Relaxed crystal structures

IrTe7Se32 (P1), relaxed in r2SCAN+rVV10:
{"group": "P1", "cell": {"a": 12.647, "b": 11.272, "c": 10.008, "alpha": 61.75, "beta": 95.09, "gamma": 78.58}, "sites": [["Ir", "1a", 1.0274, 1.0571, 0.8507], ["Te", "1a", -0.0008, 0.5183, 0.7748], ["Te", "1a", 0.4487, 0.5354, 0.164], ["Te", "1a", 0.4939, 0.9736, 0.116], ["Te", "1a", -0.0008, 1.049, 0.3857], ["Te", "1a", 0.0422, 0.4607, 0.3234], ["Te", "1a", 0.5371, 0.4865, 0.6885], ["Te", "1a", 0.5028, 0.9949, 0.5848], ["Se", "1a", 0.9283, 0.2831, 0.6005], ["Se", "1a", 0.9281, 0.9087, 0.7963], ["Se", "1a", 0.8378, 0.4494, 0.6538], ["Se", "1a", 0.3526, 0.5852, 0.7599], ["Se", "1a", 0.1543, 0.3707, 0.7269], ["Se", "1a", 0.1289, 0.7945, 0.5361], ["Se", "1a", 0.6192, 0.5713, 0.35], ["Se", "1a", 0.0222, 0.6769, 0.4728], ["Se", "1a", 0.5127, 0.7783, 0.8816], ["Se", "1a", 0.3503, 0.4227, 0.0069], ["Se", "1a", 0.3779, 0.9326, 0.9144], ["Se", "1a", 0.8912, 1.1408, -0.0428], ["Se", "1a", 0.6688, 0.7729, 0.1995], ["Se", "1a", 0.6276, 0.2797, 0.9632], ["Se", "1a", 0.1434, 0.0196, 0.6715], ["Se", "1a", 0.6405, 0.0872, 0.9287], ["Se", "1a", 1.0525, 0.2887, 0.0703], ["Se", "1a", 0.8691, 0.9993, 0.212], ["Se", "1a", 0.9158, 0.4179, 0.1524], ["Se", "1a", 0.3373, 0.4609, 0.3942], ["Se", "1a", 0.2109, 0.2105, 0.5204], ["Se", "1a", 0.1296, 0.8383, 0.0974], ["Se", "1a", 0.6819, 0.609, 0.8041], ["Se", "1a", 0.1407, 0.6339, 0.0899], ["Se", "1a", 0.4052, 0.805, 0.3654], ["Se", "1a", 0.4705, 0.301, 0.6201], ["Se", "1a", 0.3314, 0.9817, 0.4109], ["Se", "1a", 0.8392, 1.0259, 0.5406], ["Se", "1a", 0.6566, 0.815, 0.5727], ["Se", "1a", 0.6206, 0.3214, 0.3067], ["Se", "1a", 0.168, 0.1473, -0.0624], ["Se", "1a", 0.5513, 0.1461, 0.2993]]}

RuTe7Se32 (P1), relaxed in r2SCAN+rVV10:
{"group": "P1", "cell": {"a": 12.555, "b": 11.322, "c": 10.012, "alpha": 63.76, "beta": 96.6, "gamma": 80.33}, "sites": [["Ru", "1a", 1.0204, 1.0167, 0.967], ["Te", "1a", -0.0158, 0.4939, 0.8643], ["Te", "1a", 0.5463, 0.4974, 0.1767], ["Te", "1a", 0.4749, 0.9949, 0.096], ["Te", "1a", 0.0288, 1.0019, 0.421], ["Te", "1a", -0.0247, 0.4764, 0.3938], ["Te", "1a", 0.5148, 0.5122, 0.6445], ["Te", "1a", 0.4903, 0.9855, 0.6097], ["Se", "1a", 0.9499, 0.226, 0.7129], ["Se", "1a", 1.037, 0.8783, 0.8448], ["Se", "1a", 0.844, 0.4094, 0.7185], ["Se", "1a", 0.3726, 0.4818, 0.8248], ["Se", "1a", 0.1528, 0.3237, 0.8793], ["Se", "1a", 0.1731, 0.7645, 0.5974], ["Se", "1a", 0.6694, 0.6209, 0.3322], ["Se", "1a", 0.0677, 0.6168, 0.5971], ["Se", "1a", 0.4315, 0.7888, 0.8682], ["Se", "1a", 0.4715, 0.3312, 0.0696], ["Se", "1a", 0.3296, 0.9461, 0.9192], ["Se", "1a", 0.8649, 1.0449, 0.0548], ["Se", "1a", 0.6484, 0.8241, 0.1144], ["Se", "1a", 0.6473, 0.2712, 0.8259], ["Se", "1a", 0.1677, 0.1067, 0.566], ["Se", "1a", 0.5295, 0.1359, 0.816], ["Se", "1a", 0.9215, 0.3118, 0.119], ["Se", "1a", 0.8741, 0.9006, 0.3152], ["Se", "1a", 0.828, 0.4703, 0.1718], ["Se", "1a", 0.3572, 0.5803, 0.2437], ["Se", "1a", 0.1404, 0.324, 0.3687], ["Se", "1a", 0.1201, 0.7856, 0.1886], ["Se", "1a", 0.6513, 0.5936, 0.8269], ["Se", "1a", -0.0028, 0.6641, 0.1396], ["Se", "1a", 0.4238, 0.8089, 0.3549], ["Se", "1a", 0.372, 0.4269, 0.4949], ["Se", "1a", 0.3388, 0.9723, 0.4128], ["Se", "1a", 0.9034, 0.9725, 0.6144], ["Se", "1a", 0.6619, 0.8035, 0.6445], ["Se", "1a", 0.6453, 0.2841, 0.4316], ["Se", "1a", 0.1522, 0.1017, 0.0618], ["Se", "1a", 0.6089, 0.1075, 0.3895]]}

RhTe7Se32 (P1), relaxed in r2SCAN+rVV10:
{"group": "P1", "cell": {"a": 13.142, "b": 11.186, "c": 9.921, "alpha": 61.96, "beta": 98.29, "gamma": 77.68}, "sites": [["Rh", "1a", 1.0269, 1.0542, 0.8093], ["Te", "1a", -0.0072, 0.5212, 0.7877], ["Te", "1a", 0.4419, 0.5171, 0.2285], ["Te", "1a", 0.4753, 0.9889, 0.1569], ["Te", "1a", 0.0479, 1.0357, 0.3577], ["Te", "1a", 0.009, 0.4976, 0.3217], ["Te", "1a", 0.4998, 0.4834, 0.7434], ["Te", "1a", 0.5126, 0.9949, 0.6404], ["Se", "1a", 0.9181, 0.3002, 0.5813], ["Se", "1a", 0.9125, 0.9479, 0.7036], ["Se", "1a", 0.8387, 0.4693, 0.6382], ["Se", "1a", 0.3393, 0.5468, 0.8652], ["Se", "1a", 0.1606, 0.3168, 0.8445], ["Se", "1a", 0.1507, 0.7803, 0.6079], ["Se", "1a", 0.5875, 0.5778, 0.4212], ["Se", "1a", 0.0764, 0.6401, 0.5363], ["Se", "1a", 0.4753, 0.802, 0.9083], ["Se", "1a", 0.3571, 0.3686, 0.1202], ["Se", "1a", 0.3513, 0.9664, 0.9364], ["Se", "1a", 0.8806, 1.0571, -0.0652], ["Se", "1a", 0.6421, 0.7674, 0.2599], ["Se", "1a", 0.6471, 0.2565, 0.9773], ["Se", "1a", 0.1502, 0.0566, 0.6448], ["Se", "1a", 0.6091, 0.0717, 0.9585], ["Se", "1a", 0.9413, 0.3257, 0.0604], ["Se", "1a", 0.94, 0.9221, 0.2058], ["Se", "1a", 0.8536, 0.4824, 0.1283], ["Se", "1a", 0.3124, 0.5179, 0.4125], ["Se", "1a", 0.187, 0.2709, 0.4973], ["Se", "1a", 0.1527, 0.7996, 0.0179], ["Se", "1a", 0.6421, 0.5822, 0.8829], ["Se", "1a", 0.0509, 0.6474, 0.0407], ["Se", "1a", 0.3904, 0.8351, 0.3976], ["Se", "1a", 0.4174, 0.3159, 0.6586], ["Se", "1a", 0.3369, 1.0272, 0.4295], ["Se", "1a", 0.8628, 1.0756, 0.4302], ["Se", "1a", 0.6523, 0.7812, 0.663], ["Se", "1a", 0.6215, 0.3048, 0.4062], ["Se", "1a", 0.1281, 0.1059, -0.0049], ["Se", "1a", 0.6018, 0.1133, 0.3831]]}

PdTe7Se32 (P1), relaxed in r2SCAN+rVV10:
{"group": "P1", "cell": {"a": 14.093, "b": 11.131, "c": 9.993, "alpha": 62.6, "beta": 113.36, "gamma": 90.98}, "sites": [["Pd", "1a", 1.0187, 1.0155, 0.8882], ["Te", "1a", -0.0199, 0.4889, 0.8305], ["Te", "1a", 0.4861, 0.4901, 0.1462], ["Te", "1a", 0.5551, 0.9969, 0.14], ["Te", "1a", 0.0299, 0.9978, 0.3984], ["Te", "1a", -0.0142, 0.4894, 0.3405], ["Te", "1a", 0.4696, 0.4869, 0.6324], ["Te", "1a", 0.5302, 0.9924, 0.6349], ["Se", "1a", 0.9375, 0.2482, 0.6225], ["Se", "1a", 0.938, 0.8808, 0.7479], ["Se", "1a", 0.8418, 0.4095, 0.6281], ["Se", "1a", 0.336, 0.4328, 0.7718], ["Se", "1a", 0.143, 0.3137, 0.9315], ["Se", "1a", 0.1541, 0.7755, 0.6658], ["Se", "1a", 0.5739, 0.611, 0.3424], ["Se", "1a", 0.0719, 0.6096, 0.6136], ["Se", "1a", 0.4296, 0.85, 0.8348], ["Se", "1a", 0.4382, 0.2823, 0.0519], ["Se", "1a", 0.3883, 1.0313, 0.868], ["Se", "1a", 0.8624, 1.0228, -0.0438], ["Se", "1a", 0.6715, 0.7673, 0.2364], ["Se", "1a", 0.6445, 0.3264, 0.8859], ["Se", "1a", 0.1389, 0.0932, 0.6267], ["Se", "1a", 0.666, 0.1071, 0.9171], ["Se", "1a", 0.9265, 0.2957, 0.0863], ["Se", "1a", 0.9211, 0.8532, 0.2321], ["Se", "1a", 0.8358, 0.4448, 0.1156], ["Se", "1a", 0.3296, 0.4713, 0.2344], ["Se", "1a", 0.1471, 0.3106, 0.44], ["Se", "1a", 0.1442, 0.8009, 0.1305], ["Se", "1a", 0.554, 0.6132, 0.8302], ["Se", "1a", 0.0757, 0.614, 0.127], ["Se", "1a", 0.4494, 0.8511, 0.326], ["Se", "1a", 0.4064, 0.3013, 0.5116], ["Se", "1a", 0.3721, 0.9974, 0.3737], ["Se", "1a", 0.8646, 1.0133, 0.4623], ["Se", "1a", 0.6586, 0.7687, 0.7483], ["Se", "1a", 0.6418, 0.3128, 0.4203], ["Se", "1a", 0.1214, 0.0955, 0.0898], ["Se", "1a", 0.6418, 0.0963, 0.4433]]}

PtTe7Se32 (P1), relaxed in r2SCAN+rVV10:
{"group": "P1", "cell": {"a": 13.236, "b": 11.219, "c": 10.124, "alpha": 61.87, "beta": 98.55, "gamma": 75.82}, "sites": [["Pt", "1a", 1.0276, 1.0599, 0.8114], ["Te", "1a", -0.0012, 0.5286, 0.7836], ["Te", "1a", 0.4556, 0.4991, 0.2488], ["Te", "1a", 0.4724, 0.9751, 0.1707], ["Te", "1a", 0.0463, 1.0316, 0.339], ["Te", "1a", 0.0156, 0.514, 0.3037], ["Te", "1a", 0.5011, 0.4736, 0.7632], ["Te", "1a", 0.5104, 0.9807, 0.6529], ["Se", "1a", 0.9206, 0.3162, 0.5813], ["Se", "1a", 0.9131, 0.9742, 0.6771], ["Se", "1a", 0.8415, 0.4768, 0.6476], ["Se", "1a", 0.3409, 0.5463, 0.8786], ["Se", "1a", 0.1663, 0.3138, 0.8471], ["Se", "1a", 0.1471, 0.7852, 0.6026], ["Se", "1a", 0.5918, 0.5565, 0.4452], ["Se", "1a", 0.0897, 0.6294, 0.5466], ["Se", "1a", 0.4815, 0.7904, 0.9252], ["Se", "1a", 0.371, 0.3598, 0.1299], ["Se", "1a", 0.3525, 0.9624, 0.9427], ["Se", "1a", 0.882, 1.0712, -0.0614], ["Se", "1a", 0.6423, 0.7451, 0.2831], ["Se", "1a", 0.6399, 0.2371, 1.0089], ["Se", "1a", 0.1555, 0.0559, 0.6503], ["Se", "1a", 0.6093, 0.0532, 0.9844], ["Se", "1a", 0.9594, 0.3368, 0.0619], ["Se", "1a", 0.9574, 0.9082, 0.2033], ["Se", "1a", 0.8592, 0.4944, 0.1226], ["Se", "1a", 0.3185, 0.5104, 0.417], ["Se", "1a", 0.1915, 0.267, 0.514], ["Se", "1a", 0.159, 0.7975, 0.0093], ["Se", "1a", 0.6494, 0.5615, 0.907], ["Se", "1a", 0.0618, 0.6467, 0.0341], ["Se", "1a", 0.3898, 0.8255, 0.4092], ["Se", "1a", 0.4223, 0.3131, 0.6687], ["Se", "1a", 0.3348, 1.0183, 0.4412], ["Se", "1a", 0.8753, 1.1316, 0.4137], ["Se", "1a", 0.6538, 0.7593, 0.6851], ["Se", "1a", 0.6296, 0.2687, 0.4427], ["Se", "1a", 0.1329, 0.1068, -0.0011], ["Se", "1a", 0.604, 0.0865, 0.4097]]}
